Relaxed structures from a DFT study of the etch step (*CH2)(*O)2SiF + HF(g) + NH3(g) → (*CH2)(*O)SiF2 + *OH + NH3(g) (HF breaking the Si-O back bond, with NH3 as the proton's relay; CH2 in place of one of the site's O neighbours) on α-cristobalite SiO2(101) with 4.9 single silanols per nm²

They can include metastable forms, forms that only their symmetry keeps from distorting, and reference structures, such as a clean host or a free molecule. Many lattices were held, and may come from another functional. Learned potentials proposed many of the starting structures, and made any amorphous part.

A slab (1 C, 2 F, 21 H, 1 N, 62 O and 32 Si atoms), relaxed in r2SCAN+rVV10 with the first 40 atoms held:
119
Lattice="12.8567 0 0 -2.0524 12.6918 0 0 0 25" pbc="T T F"
H 7.08 2.814 6
H 3.353 5.987 6
H -0.375 9.16 6
H 8.755 12.333 6
H 1.73 0.184 6.474
H 10.859 3.357 6.474
H 7.132 6.53 6.474
H 3.405 9.703 6.474
O 5.86 1.102 7.332
O 2.133 4.275 7.332
O 11.262 7.448 7.332
O 7.535 10.621 7.332
Si 6.589 2.542 7.355
Si 2.862 5.715 7.355
Si -0.866 8.888 7.355
Si 8.264 12.061 7.355
Si 2.254 0.295 7.843
O 9.267 0.518 7.774
Si 11.383 3.467 7.843
O 5.539 3.691 7.774
Si 7.656 6.64 7.843
O 1.812 6.864 7.774
Si 3.929 9.813 7.843
O 10.941 10.037 7.774
O 0 2.816 7.898
O 9.129 5.989 7.898
O 5.402 9.162 7.898
O 1.675 12.335 7.898
Si 5.232 0.017 8.345
O 2.383 1.84 8.29
Si 1.505 3.19 8.345
O 11.512 5.013 8.29
Si 10.634 6.363 8.345
O 7.785 8.186 8.29
Si 6.907 9.536 8.345
O 4.058 11.358 8.29
O 7.806 2.577 8.414
O 4.078 5.75 8.414
O 0.351 8.923 8.414
O 9.481 12.096 8.414
Si 5.379 4.895 8.845
Si 1.649 8.065 8.85
Si 9.103 1.712 8.861
O 10.405 2.672 8.865
O 6.681 5.851 8.867
O 2.955 9.018 8.867
Si 10.779 11.238 8.851
O -0.773 12.192 8.865
O 5.228 0.646 9.832
O 1.57 3.867 9.806
O 10.646 7.012 9.824
O 6.94 10.172 9.825
O 5.198 4.319 10.345
O 1.44 7.485 10.343
O 10.575 10.659 10.343
O 8.905 1.12 10.36
O 0.172 2.177 11.193
Si 4.566 0.407 11.284
Si 0.918 3.61 11.253
O 9.174 5.452 11.327
Si 10.016 6.835 11.296
O 5.507 8.522 11.279
Si 6.293 9.94 11.277
O 1.741 11.677 11.286
O 3.586 1.639 11.637
O -0.126 4.796 11.587
O 9.04 8.07 11.636
O 5.262 11.141 11.597
Si 9.482 1.379 11.864
Si 5.71 4.518 11.862
Si 1.962 7.676 11.863
Si -1.744 10.875 11.856
O 10.971 0.755 12.005
O 3.439 7.04 12.031
O -0.306 10.169 12.041
O 9.632 2.984 12.089
O 7.175 3.873 12.092
O -1.548 12.443 12.194
Si 12.511 1.118 12.307
Si 8.719 4.286 12.344
O 5.834 6.078 12.275
O 2.104 9.239 12.255
O 5.74 0.397 12.399
O 2.066 3.634 12.391
O 11.208 6.806 12.386
Si 4.968 7.438 12.359
O 7.445 9.992 12.406
Si 1.214 10.591 12.378
Si -0.349 5.914 12.742
Si 3.378 2.772 12.787
O 4.673 3.758 12.843
O 0.941 6.889 12.841
Si 8.797 9.181 12.798
Si 4.984 12.212 12.781
O 10.05 10.195 12.865
C 8.446 0.604 13.195
H 9.143 0.039 13.826
H 8.028 1.4 13.825
O -0.166 1.782 13.788
O 8.834 4.759 13.903
O 5.202 8.004 13.87
O 1.275 11.2 13.875
F 4.563 11.316 14.049
H 4.827 8.863 14.095
H 0.702 1.665 14.199
O 3.085 2.141 14.241
H 9.716 5.001 14.22
O -0.704 5.18 14.151
H 2.114 11.508 14.232
H -0.348 4.292 14.281
O 8.613 8.515 14.261
H 7.74 8.148 14.439
H 3.876 1.786 14.711
H 7.211 3.979 15.05
H 5.615 4.337 15.014
F 5.426 1.479 15.259
H 5.856 2.443 15.361
N 6.311 3.762 15.48
H 6.357 4.057 16.45

A slab (1 C, 2 F, 21 H, 1 N, 62 O and 32 Si atoms), relaxed in r2SCAN+rVV10 with the first 40 atoms held:
119
Lattice="12.8567 0 0 -2.0524 12.6918 0 0 0 25" pbc="T T F"
H 7.08 2.814 6
H 3.353 5.987 6
H -0.375 9.16 6
H 8.755 12.333 6
H 1.73 0.184 6.474
H 10.859 3.357 6.474
H 7.132 6.53 6.474
H 3.405 9.703 6.474
O 5.86 1.102 7.332
O 2.133 4.275 7.332
O 11.262 7.448 7.332
O 7.535 10.621 7.332
Si 6.589 2.542 7.355
Si 2.862 5.715 7.355
Si -0.866 8.888 7.355
Si 8.264 12.061 7.355
Si 2.254 0.295 7.843
O 9.267 0.518 7.774
Si 11.383 3.467 7.843
O 5.539 3.691 7.774
Si 7.656 6.64 7.843
O 1.812 6.864 7.774
Si 3.929 9.813 7.843
O 10.941 10.037 7.774
O 0 2.816 7.898
O 9.129 5.989 7.898
O 5.402 9.162 7.898
O 1.675 12.335 7.898
Si 5.232 0.017 8.345
O 2.383 1.84 8.29
Si 1.505 3.19 8.345
O 11.512 5.013 8.29
Si 10.634 6.363 8.345
O 7.785 8.186 8.29
Si 6.907 9.536 8.345
O 4.058 11.358 8.29
O 7.806 2.577 8.414
O 4.078 5.75 8.414
O 0.351 8.923 8.414
O 9.481 12.096 8.414
Si 5.378 4.897 8.836
Si 9.094 1.707 8.857
O 10.403 2.667 8.867
O 6.686 5.844 8.87
Si 1.65 8.065 8.853
O 2.954 9.017 8.866
Si 10.78 11.24 8.852
O -0.775 12.197 8.866
O 5.276 0.655 9.822
O 1.599 3.858 9.815
O 10.654 6.978 9.837
O 6.912 10.199 9.814
O 8.828 1.095 10.328
O 5.18 4.319 10.336
O 1.447 7.49 10.351
O 10.607 10.671 10.357
O 0.313 2.132 11.244
O 1.81 11.64 11.235
Si 4.674 0.354 11.281
Si 1.016 3.582 11.287
Si 10.076 6.757 11.324
O 5.493 8.572 11.265
Si 6.266 10.014 11.287
O 9.328 5.321 11.39
O 3.648 1.575 11.624
O 11.038 0.691 11.661
O -0.049 4.734 11.659
O 9.047 7.94 11.679
O 5.315 11.23 11.687
Si 9.502 1.215 11.799
Si 5.752 4.544 11.821
Si 2.007 7.657 11.863
Si -1.721 10.835 11.878
O 7.203 3.859 12.023
O 3.483 7.018 11.999
O -0.253 10.194 12.061
Si 12.486 1.067 12.236
O 9.599 2.81 12.161
O 5.878 6.097 12.231
Si 8.757 4.162 12.348
Si 5.004 7.464 12.333
O 2.134 9.214 12.284
O -1.568 12.391 12.317
O 5.802 0.372 12.416
O 2.189 3.607 12.408
O 11.293 6.785 12.386
O 7.493 9.94 12.353
Si 1.284 10.588 12.354
Si 3.49 2.712 12.754
O 4.766 3.736 12.844
Si -0.28 5.887 12.777
Si 8.801 9.104 12.785
O 1.011 6.856 12.859
O 10.092 10.08 12.852
Si 4.979 12.189 13.086
C 8.735 0.261 13.175
H 7.358 12.094 13.288
O 12.449 1.78 13.713
O 5.23 8.018 13.848
O 1.434 11.279 13.828
O 8.777 4.587 13.936
F 4.493 10.825 13.906
H 4.944 8.931 14.005
H 8.868 0.865 14.08
O 3.41 2.049 14.238
O -0.642 5.176 14.198
H 2.303 11.171 14.236
H 3.339 1.086 14.261
H 5.8 3.191 14.26
H -0.312 4.276 14.307
H 9.623 4.887 14.294
O 8.582 8.483 14.268
H 12.555 1.193 14.467
H 7.679 8.199 14.453
F 6.628 0.304 14.647
H 6.618 1.804 14.798
H 7.384 3.373 14.77
N 6.509 2.859 14.936
H 6.173 3.04 15.877

A slab (1 C, 2 F, 21 H, 1 N, 62 O and 32 Si atoms), relaxed in r2SCAN+rVV10 with the first 40 atoms held:
119
Lattice="12.8567 0 0 -2.0524 12.6918 0 0 0 25" pbc="T T F"
H 7.08 2.814 6
H 3.353 5.987 6
H -0.375 9.16 6
H 8.755 12.333 6
H 1.73 0.184 6.474
H 10.859 3.357 6.474
H 7.132 6.53 6.474
H 3.405 9.703 6.474
O 5.86 1.102 7.332
O 2.133 4.275 7.332
O 11.262 7.448 7.332
O 7.535 10.621 7.332
Si 6.589 2.542 7.355
Si 2.862 5.715 7.355
Si -0.866 8.888 7.355
Si 8.264 12.061 7.355
Si 2.254 0.295 7.843
O 9.267 0.518 7.774
Si 11.383 3.467 7.843
O 5.539 3.691 7.774
Si 7.656 6.64 7.843
O 1.812 6.864 7.774
Si 3.929 9.813 7.843
O 10.941 10.037 7.774
O 0 2.816 7.898
O 9.129 5.989 7.898
O 5.402 9.162 7.898
O 1.675 12.335 7.898
Si 5.232 0.017 8.345
O 2.383 1.84 8.29
Si 1.505 3.19 8.345
O 11.512 5.013 8.29
Si 10.634 6.363 8.345
O 7.785 8.186 8.29
Si 6.907 9.536 8.345
O 4.058 11.358 8.29
O 7.806 2.577 8.414
O 4.078 5.75 8.414
O 0.351 8.923 8.414
O 9.481 12.096 8.414
Si 5.378 4.896 8.835
Si 9.092 1.705 8.864
O 10.403 2.664 8.868
O 6.685 5.844 8.87
Si 1.654 8.067 8.858
O 2.955 9.021 8.866
Si 10.781 11.241 8.851
O -0.773 12.197 8.867
O 5.29 0.682 9.808
O 1.588 3.85 9.818
O 10.648 6.962 9.844
O 6.882 10.226 9.796
O 8.833 1.098 10.346
O 5.169 4.311 10.329
O 1.483 7.513 10.37
O 10.612 10.675 10.356
O 0.205 2.16 11.221
Si 4.816 0.39 11.314
Si 0.968 3.58 11.274
Si 10.079 6.785 11.341
O 5.606 8.53 11.309
Si 6.304 9.998 11.284
O 2.017 11.642 11.336
O 9.291 5.373 11.458
O -0.053 4.765 11.65
O 3.721 1.545 11.689
O 9.078 7.996 11.675
O 5.229 11.142 11.67
O 10.982 0.652 11.768
Si 9.47 1.253 11.834
Si 5.747 4.522 11.815
Si 2.047 7.675 11.886
Si -1.677 10.868 11.861
O 7.19 3.806 11.985
O 3.53 7.05 12.028
O -0.186 10.272 11.997
O 9.619 2.855 12.137
Si 12.453 1.079 12.246
O 5.91 6.063 12.231
O 6.053 0.497 12.342
O 2.156 9.223 12.342
O 7.595 10.068 12.26
O -1.558 12.432 12.28
O 2.138 3.542 12.397
Si 8.724 4.172 12.364
O 11.311 6.816 12.388
Si 5.066 7.441 12.375
Si 1.338 10.618 12.395
Si 3.482 2.73 12.748
O 4.731 3.76 12.832
Si -0.265 5.913 12.778
Si 8.843 9.18 12.765
O 1.042 6.859 12.861
O 10.175 10.1 12.865
Si 5.075 12.021 13.092
C 8.645 0.404 13.272
H 6.255 1.767 13.646
O 12.487 1.807 13.717
H 7.369 12.432 13.671
O 5.319 7.966 13.888
O 1.378 11.296 13.877
H 8.53 1.183 14.035
O 8.657 4.533 13.96
H 5.256 8.929 14.032
F 5.574 10.652 13.978
O -0.611 5.2 14.201
O 8.557 8.579 14.242
H 2.261 11.476 14.236
H 3.087 1.213 14.341
O 3.436 2.111 14.27
H -0.288 4.298 14.305
H 9.456 4.883 14.371
H 7.652 8.278 14.395
F 4.03 12.215 14.434
H 12.421 1.228 14.481
H 6.848 3.087 14.547
N 6.27 2.243 14.579
H 5.285 2.457 14.789
H 6.623 1.563 15.249

A slab (1 C, 2 F, 21 H, 1 N, 62 O and 32 Si atoms), relaxed in r2SCAN+rVV10 with the first 40 atoms held:
119
Lattice="12.8567 0 0 -2.0524 12.6918 0 0 0 25" pbc="T T F"
H 7.08 2.814 6
H 3.353 5.987 6
H -0.375 9.16 6
H 8.755 12.333 6
H 1.73 0.184 6.474
H 10.859 3.357 6.474
H 7.132 6.53 6.474
H 3.405 9.703 6.474
O 5.86 1.102 7.332
O 2.133 4.275 7.332
O 11.262 7.448 7.332
O 7.535 10.621 7.332
Si 6.589 2.542 7.355
Si 2.862 5.715 7.355
Si -0.866 8.888 7.355
Si 8.264 12.061 7.355
Si 2.254 0.295 7.843
O 9.267 0.518 7.774
Si 11.383 3.467 7.843
O 5.539 3.691 7.774
Si 7.656 6.64 7.843
O 1.812 6.864 7.774
Si 3.929 9.813 7.843
O 10.941 10.037 7.774
O 0 2.816 7.898
O 9.129 5.989 7.898
O 5.402 9.162 7.898
O 1.675 12.335 7.898
Si 5.232 0.017 8.345
O 2.383 1.84 8.29
Si 1.505 3.19 8.345
O 11.512 5.013 8.29
Si 10.634 6.363 8.345
O 7.785 8.186 8.29
Si 6.907 9.536 8.345
O 4.058 11.358 8.29
O 7.806 2.577 8.414
O 4.078 5.75 8.414
O 0.351 8.923 8.414
O 9.481 12.096 8.414
Si 5.38 4.892 8.848
Si 10.78 11.241 8.845
Si 9.093 1.706 8.865
O 10.405 2.662 8.868
O 6.681 5.85 8.867
Si 1.653 8.067 8.855
O 2.955 9.023 8.867
O -0.772 12.195 8.868
O 5.263 0.679 9.812
O 1.567 3.851 9.812
O 10.676 6.993 9.83
O 6.872 10.224 9.804
O 8.848 1.09 10.349
O 5.206 4.301 10.343
O 10.587 10.675 10.345
O 1.488 7.51 10.364
Si 4.766 0.509 11.33
O 0.194 2.168 11.251
Si 0.937 3.602 11.266
O 9.308 5.34 11.328
Si 10.089 6.755 11.311
O 5.704 8.442 11.318
Si 6.407 9.897 11.304
O 2.123 11.701 11.475
O -0.098 4.783 11.613
O 3.58 1.582 11.653
O 9.077 7.948 11.682
O 10.975 0.631 11.82
Si 9.481 1.281 11.834
Si -1.638 10.863 11.822
Si 5.759 4.469 11.854
Si 2.052 7.677 11.877
O -0.13 10.303 11.855
O 5.336 10.982 11.885
O 7.228 3.82 12.035
O 3.541 7.063 12.015
O 9.663 2.873 12.114
O 6.043 0.818 12.279
Si 12.458 1.067 12.265
Si 8.771 4.201 12.344
O 5.892 6.012 12.29
O 2.172 9.226 12.328
O 7.7 10.027 12.257
O -1.55 12.421 12.264
O 2.106 3.641 12.382
O 11.292 6.802 12.392
Si 5.079 7.398 12.391
Si 1.355 10.62 12.401
Si 3.405 2.759 12.753
O 4.711 3.706 12.829
Si -0.27 5.915 12.764
O 1.041 6.859 12.844
Si 8.944 9.133 12.78
O 10.28 10.044 12.849
H 5.982 1.312 13.157
C 8.609 0.544 13.309
Si 5.46 11.763 13.299
H 8.046 1.373 13.746
O 12.524 1.771 13.745
O 8.853 4.688 13.893
O 5.309 7.934 13.906
O 1.23 11.185 13.923
H 9.426 0.321 14.01
H 5.321 8.878 14.107
F 4.058 11.791 14.088
O 3.226 2.119 14.243
H 9.721 4.946 14.229
O -0.611 5.204 14.188
H 2.688 1.322 14.295
O 8.697 8.574 14.275
F 6.138 10.696 14.317
H -0.201 4.348 14.351
H 7.859 8.129 14.441
H 2.077 11.351 14.354
H 12.357 1.206 14.505
N 6.107 2.048 14.753
H 6.561 2.957 14.754
H 5.132 2.2 14.999
H 6.525 1.499 15.498

A slab (1 C, 2 F, 21 H, 1 N, 62 O and 32 Si atoms), relaxed in r2SCAN+rVV10 with the first 40 atoms held:
119
Lattice="12.8567 0 0 -2.0524 12.6918 0 0 0 25" pbc="T T F"
H 7.08 2.814 6
H 3.353 5.987 6
H -0.375 9.16 6
H 8.755 12.333 6
H 1.73 0.184 6.474
H 10.859 3.357 6.474
H 7.132 6.53 6.474
H 3.405 9.703 6.474
O 5.86 1.102 7.332
O 2.133 4.275 7.332
O 11.262 7.448 7.332
O 7.535 10.621 7.332
Si 6.589 2.542 7.355
Si 2.862 5.715 7.355
Si -0.866 8.888 7.355
Si 8.264 12.061 7.355
Si 2.254 0.295 7.843
O 9.267 0.518 7.774
Si 11.383 3.467 7.843
O 5.539 3.691 7.774
Si 7.656 6.64 7.843
O 1.812 6.864 7.774
Si 3.929 9.813 7.843
O 10.941 10.037 7.774
O 0 2.816 7.898
O 9.129 5.989 7.898
O 5.402 9.162 7.898
O 1.675 12.335 7.898
Si 5.232 0.017 8.345
O 2.383 1.84 8.29
Si 1.505 3.19 8.345
O 11.512 5.013 8.29
Si 10.634 6.363 8.345
O 7.785 8.186 8.29
Si 6.907 9.536 8.345
O 4.058 11.358 8.29
O 7.806 2.577 8.414
O 4.078 5.75 8.414
O 0.351 8.923 8.414
O 9.481 12.096 8.414
Si 5.38 4.892 8.847
Si 10.78 11.241 8.846
Si 9.094 1.706 8.864
O 10.405 2.662 8.868
O 6.681 5.851 8.867
Si 1.654 8.067 8.855
O 2.955 9.024 8.866
O -0.772 12.195 8.868
O 5.262 0.682 9.811
O 1.564 3.849 9.813
O 10.682 6.991 9.83
O 6.87 10.223 9.806
O 8.851 1.091 10.348
O 5.205 4.299 10.342
O 10.586 10.675 10.345
O 1.49 7.512 10.365
Si 4.753 0.513 11.326
O 0.182 2.173 11.257
Si 0.929 3.605 11.267
O 9.295 5.348 11.325
Si 10.086 6.757 11.308
O 5.696 8.448 11.323
Si 6.406 9.899 11.308
O 2.11 11.704 11.465
O 3.565 1.586 11.641
O -0.102 4.791 11.609
O 9.079 7.957 11.665
O 10.968 0.633 11.834
Si 9.479 1.291 11.833
Si -1.643 10.864 11.825
Si 5.754 4.467 11.854
Si 2.049 7.682 11.879
O -0.135 10.301 11.863
O 5.345 10.991 11.893
O 7.223 3.817 12.037
O 3.537 7.066 12.023
O 9.667 2.885 12.103
O 6.019 0.824 12.284
Si 12.454 1.068 12.272
Si 8.767 4.205 12.341
O 5.888 6.011 12.285
O 2.172 9.231 12.327
O 7.699 10.023 12.262
O -1.553 12.423 12.262
O 2.097 3.645 12.384
O 11.282 6.799 12.396
Si 5.077 7.398 12.393
Si 1.352 10.624 12.4
Si 3.396 2.759 12.748
O 4.703 3.706 12.826
Si -0.274 5.918 12.764
O 1.034 6.867 12.843
Si 8.944 9.129 12.778
O 10.274 10.047 12.853
H 5.956 1.312 13.167
C 8.586 0.58 13.306
Si 5.474 11.773 13.307
H 7.988 1.406 13.695
O 12.528 1.766 13.754
O 8.848 4.688 13.891
O 5.32 7.926 13.91
O 1.236 11.197 13.92
H 9.387 0.412 14.039
H 5.313 8.868 14.118
F 4.07 11.79 14.092
O 3.218 2.112 14.235
H 9.714 4.945 14.231
O -0.609 5.207 14.188
H 2.695 1.304 14.281
O 8.704 8.542 14.264
F 6.169 10.723 14.327
H 2.084 11.365 14.345
H -0.182 4.361 14.361
H 7.864 8.099 14.426
H 12.385 1.194 14.512
N 6.094 2.047 14.758
H 6.556 2.953 14.751
H 5.122 2.21 15.012
H 6.514 1.498 15.5

A slab (1 C, 2 F, 21 H, 1 N, 62 O and 32 Si atoms), relaxed in r2SCAN+rVV10 with the first 40 atoms held:
119
Lattice="12.8567 0 0 -2.0524 12.6918 0 0 0 25" pbc="T T F"
H 7.08 2.814 6
H 3.353 5.987 6
H -0.375 9.16 6
H 8.755 12.333 6
H 1.73 0.184 6.474
H 10.859 3.357 6.474
H 7.132 6.53 6.474
H 3.405 9.703 6.474
O 5.86 1.102 7.332
O 2.133 4.275 7.332
O 11.262 7.448 7.332
O 7.535 10.621 7.332
Si 6.589 2.542 7.355
Si 2.862 5.715 7.355
Si -0.866 8.888 7.355
Si 8.264 12.061 7.355
Si 2.254 0.295 7.843
O 9.267 0.518 7.774
Si 11.383 3.467 7.843
O 5.539 3.691 7.774
Si 7.656 6.64 7.843
O 1.812 6.864 7.774
Si 3.929 9.813 7.843
O 10.941 10.037 7.774
O 0 2.816 7.898
O 9.129 5.989 7.898
O 5.402 9.162 7.898
O 1.675 12.335 7.898
Si 5.232 0.017 8.345
O 2.383 1.84 8.29
Si 1.505 3.19 8.345
O 11.512 5.013 8.29
Si 10.634 6.363 8.345
O 7.785 8.186 8.29
Si 6.907 9.536 8.345
O 4.058 11.358 8.29
O 7.806 2.577 8.414
O 4.078 5.75 8.414
O 0.351 8.923 8.414
O 9.481 12.096 8.414
Si 5.379 4.892 8.841
Si 9.1 1.716 8.863
O 10.409 2.667 8.865
O 6.677 5.852 8.867
Si 1.652 8.063 8.855
O 2.955 9.021 8.867
Si 10.779 11.238 8.855
O -0.773 12.192 8.867
O 5.214 0.654 9.83
O 1.564 3.86 9.808
O 10.69 7.043 9.803
O 6.915 10.164 9.834
O 5.197 4.27 10.32
O 8.868 1.17 10.372
O 1.483 7.468 10.35
O 10.574 10.679 10.359
O 0.191 2.182 11.249
O 9.234 5.396 11.198
Si 10.027 6.802 11.246
Si 4.568 0.409 11.287
Si 0.931 3.619 11.265
O 5.509 8.528 11.337
Si 6.285 9.948 11.298
O 1.756 11.674 11.291
O -0.113 4.804 11.595
O 9.014 8.014 11.577
O 5.265 11.151 11.638
O 3.555 1.614 11.66
Si 5.753 4.485 11.82
O 10.949 0.746 11.923
Si 9.469 1.408 11.871
Si 1.977 7.668 11.882
Si 11.088 10.868 11.886
O 7.223 3.856 12.03
O 3.45 7.036 12.119
O -0.311 10.204 12.069
O 9.658 2.997 12.178
O 5.862 6.055 12.173
O 2.092 9.235 12.245
Si 12.464 1.12 12.328
Si 8.751 4.331 12.322
O -1.617 12.428 12.285
O 5.758 0.447 12.382
O 2.105 3.665 12.377
O 11.195 6.803 12.366
Si 4.996 7.404 12.38
O 7.461 9.987 12.408
Si 1.221 10.592 12.384
Si -0.356 5.922 12.746
Si 3.407 2.786 12.772
O 4.716 3.742 12.821
O 0.939 6.886 12.849
Si 8.777 9.105 12.751
Si 4.983 12.246 12.799
O 10.041 10.105 12.861
C 8.456 0.621 13.209
H 9.159 0.039 13.818
O -0.208 1.721 13.83
O 8.961 5.057 13.754
H 8.067 1.417 13.857
O 5.187 7.888 13.928
O 1.333 11.205 13.88
H 12.421 2.646 13.991
O 8.422 8.339 14.145
F 4.513 11.427 14.094
O -0.64 5.167 14.161
H 8.77 7.444 14.249
H 6.075 8.191 14.17
O 3.276 2.24 14.291
H 2.212 11.274 14.269
H 11.281 5.158 14.408
H 2.482 1.741 14.512
H 8.352 4.78 14.511
H 4.582 4.521 14.906
H 5.016 6.107 15.082
H 6.316 4.781 15.545
N 5.096 5.175 15.493
F 7.384 4.398 15.575
H 4.665 5.188 16.411

A slab (1 C, 2 F, 21 H, 1 N, 62 O and 32 Si atoms), relaxed in r2SCAN+rVV10 with the first 40 atoms held:
119
Lattice="12.8567 0 0 -2.0524 12.6918 0 0 0 25" pbc="T T F"
H 7.08 2.814 6
H 3.353 5.987 6
H -0.375 9.16 6
H 8.755 12.333 6
H 1.73 0.184 6.474
H 10.859 3.357 6.474
H 7.132 6.53 6.474
H 3.405 9.703 6.474
O 5.86 1.102 7.332
O 2.133 4.275 7.332
O 11.262 7.448 7.332
O 7.535 10.621 7.332
Si 6.589 2.542 7.355
Si 2.862 5.715 7.355
Si -0.866 8.888 7.355
Si 8.264 12.061 7.355
Si 2.254 0.295 7.843
O 9.267 0.518 7.774
Si 11.383 3.467 7.843
O 5.539 3.691 7.774
Si 7.656 6.64 7.843
O 1.812 6.864 7.774
Si 3.929 9.813 7.843
O 10.941 10.037 7.774
O 0 2.816 7.898
O 9.129 5.989 7.898
O 5.402 9.162 7.898
O 1.675 12.335 7.898
Si 5.232 0.017 8.345
O 2.383 1.84 8.29
Si 1.505 3.19 8.345
O 11.512 5.013 8.29
Si 10.634 6.363 8.345
O 7.785 8.186 8.29
Si 6.907 9.536 8.345
O 4.058 11.358 8.29
O 7.806 2.577 8.414
O 4.078 5.75 8.414
O 0.351 8.923 8.414
O 9.481 12.096 8.414
Si 5.379 4.895 8.845
Si 9.102 1.712 8.862
O 10.405 2.671 8.864
O 6.681 5.851 8.867
Si 1.65 8.066 8.85
O 2.956 9.018 8.867
Si 10.78 11.238 8.851
O -0.773 12.193 8.865
O 5.227 0.649 9.831
O 1.571 3.871 9.805
O 10.644 7.009 9.825
O 6.938 10.171 9.826
O 5.196 4.314 10.342
O 1.443 7.487 10.344
O 10.581 10.659 10.344
O 8.902 1.121 10.361
O 0.168 2.184 11.189
Si 4.566 0.411 11.282
Si 0.915 3.616 11.25
O 9.165 5.459 11.337
Si 10.012 6.839 11.296
O 5.502 8.526 11.284
Si 6.289 9.943 11.278
O 1.741 11.681 11.285
O 3.583 1.643 11.633
O -0.126 4.804 11.584
O 9.041 8.08 11.632
O 5.26 11.147 11.594
Si 9.478 1.384 11.865
Si 5.706 4.517 11.859
Si 1.961 7.681 11.865
Si -1.744 10.882 11.858
O 10.969 0.761 12.004
O 3.437 7.043 12.037
O 9.628 2.988 12.09
O 7.17 3.871 12.097
O -0.306 10.181 12.057
O -1.548 12.452 12.187
Si 12.508 1.125 12.302
O 5.832 6.079 12.265
O 2.101 9.245 12.256
O 5.741 0.405 12.395
O 2.062 3.639 12.389
Si 8.712 4.289 12.35
O 11.204 6.811 12.385
Si 4.968 7.438 12.362
O 7.441 9.996 12.408
Si 1.217 10.6 12.383
Si -0.353 5.919 12.741
Si 3.373 2.774 12.783
O 4.666 3.762 12.841
O 0.936 6.895 12.841
Si 8.796 9.187 12.797
Si 4.981 12.215 12.78
O 10.045 10.206 12.863
C 8.446 0.603 13.197
H 9.145 0.033 13.82
H 8.035 1.397 13.834
O -0.166 1.792 13.781
O 8.825 4.755 13.911
O 5.211 7.995 13.875
O 1.296 11.214 13.878
F 4.555 11.314 14.043
O -0.71 5.18 14.148
H 4.832 8.85 14.109
H 0.707 1.683 14.186
O 3.072 2.145 14.237
H 9.704 5.008 14.227
H 2.143 11.502 14.234
H -0.358 4.291 14.275
O 8.618 8.519 14.259
H 7.742 8.165 14.45
H 3.845 1.745 14.696
H 5.597 4.224 14.963
H 7.196 3.885 15.05
F 5.397 1.381 15.247
H 5.836 2.337 15.349
N 6.287 3.665 15.459
H 6.302 3.975 16.425

A slab (1 C, 2 F, 21 H, 1 N, 62 O and 32 Si atoms), relaxed in r2SCAN+rVV10 with the first 40 atoms held:
119
Lattice="12.8567 0 0 -2.0524 12.6918 0 0 0 25" pbc="T T F"
H 7.08 2.814 6
H 3.353 5.987 6
H -0.375 9.16 6
H 8.755 12.333 6
H 1.73 0.184 6.474
H 10.859 3.357 6.474
H 7.132 6.53 6.474
H 3.405 9.703 6.474
O 5.86 1.102 7.332
O 2.133 4.275 7.332
O 11.262 7.448 7.332
O 7.535 10.621 7.332
Si 6.589 2.542 7.355
Si 2.862 5.715 7.355
Si -0.866 8.888 7.355
Si 8.264 12.061 7.355
Si 2.254 0.295 7.843
O 9.267 0.518 7.774
Si 11.383 3.467 7.843
O 5.539 3.691 7.774
Si 7.656 6.64 7.843
O 1.812 6.864 7.774
Si 3.929 9.813 7.843
O 10.941 10.037 7.774
O 0 2.816 7.898
O 9.129 5.989 7.898
O 5.402 9.162 7.898
O 1.675 12.335 7.898
Si 5.232 0.017 8.345
O 2.383 1.84 8.29
Si 1.505 3.19 8.345
O 11.512 5.013 8.29
Si 10.634 6.363 8.345
O 7.785 8.186 8.29
Si 6.907 9.536 8.345
O 4.058 11.358 8.29
O 7.806 2.577 8.414
O 4.078 5.75 8.414
O 0.351 8.923 8.414
O 9.481 12.096 8.414
Si 5.376 4.89 8.849
Si 10.776 11.24 8.85
Si 9.102 1.715 8.857
O 10.408 2.67 8.866
O 6.681 5.845 8.867
Si 1.652 8.064 8.859
O 2.955 9.022 8.867
O -0.772 12.19 8.868
O 5.246 0.641 9.834
O 1.577 3.872 9.802
O 10.691 7.013 9.819
O 6.906 10.168 9.834
O 5.172 4.286 10.335
O 8.893 1.137 10.356
O 1.473 7.496 10.363
O 10.537 10.691 10.35
O 0.264 2.138 11.217
Si 4.609 0.366 11.285
Si 0.959 3.598 11.256
O 9.251 5.375 11.265
Si 10.053 6.774 11.274
O 5.598 8.432 11.298
Si 6.301 9.886 11.302
O 1.788 11.635 11.277
O 3.572 1.554 11.65
O -0.109 4.749 11.616
O 9.05 7.99 11.611
O 5.233 11.038 11.694
Si 9.515 1.354 11.846
Si 5.755 4.443 11.838
O 11.015 0.729 11.887
Si 1.995 7.658 11.893
O -0.302 10.15 11.947
Si -1.754 10.841 11.858
O 7.231 3.803 11.952
O 3.474 7.04 12.066
O 9.675 2.944 12.164
Si 12.527 1.089 12.3
Si 8.743 4.259 12.319
O 5.856 5.995 12.256
O 2.076 9.212 12.33
O -1.553 12.394 12.294
O 5.791 0.402 12.392
O 2.14 3.647 12.364
O 11.226 6.766 12.389
Si 5.019 7.375 12.394
O 7.496 9.973 12.393
Si 1.207 10.567 12.361
Si 3.421 2.739 12.744
O 4.763 3.624 12.83
Si -0.324 5.882 12.76
O 0.976 6.832 12.846
Si 8.804 9.098 12.765
Si 5.021 12.193 12.809
O 10.074 10.098 12.864
C 8.536 0.525 13.167
H 7.186 12.576 13.716
O -0.129 1.718 13.797
O 8.888 4.91 13.805
H 8.219 1.31 13.869
O 5.15 7.976 13.889
O 1.301 11.194 13.856
H 12.402 2.614 13.958
H 0.927 12.07 13.992
O 3.164 2.078 14.223
O -0.596 5.123 14.178
H 6.037 8.144 14.23
O 8.463 8.367 14.178
F 4.602 11.5 14.188
H 8.785 7.465 14.298
H 2.232 2.03 14.475
H 8.431 4.346 14.474
H 11.336 5.139 14.456
F 7.633 3.037 15.124
H 4.899 1.817 15.226
H 6.764 2.374 15.347
H 5.989 0.594 15.354
N 5.79 1.549 15.649
H 5.661 1.535 16.655
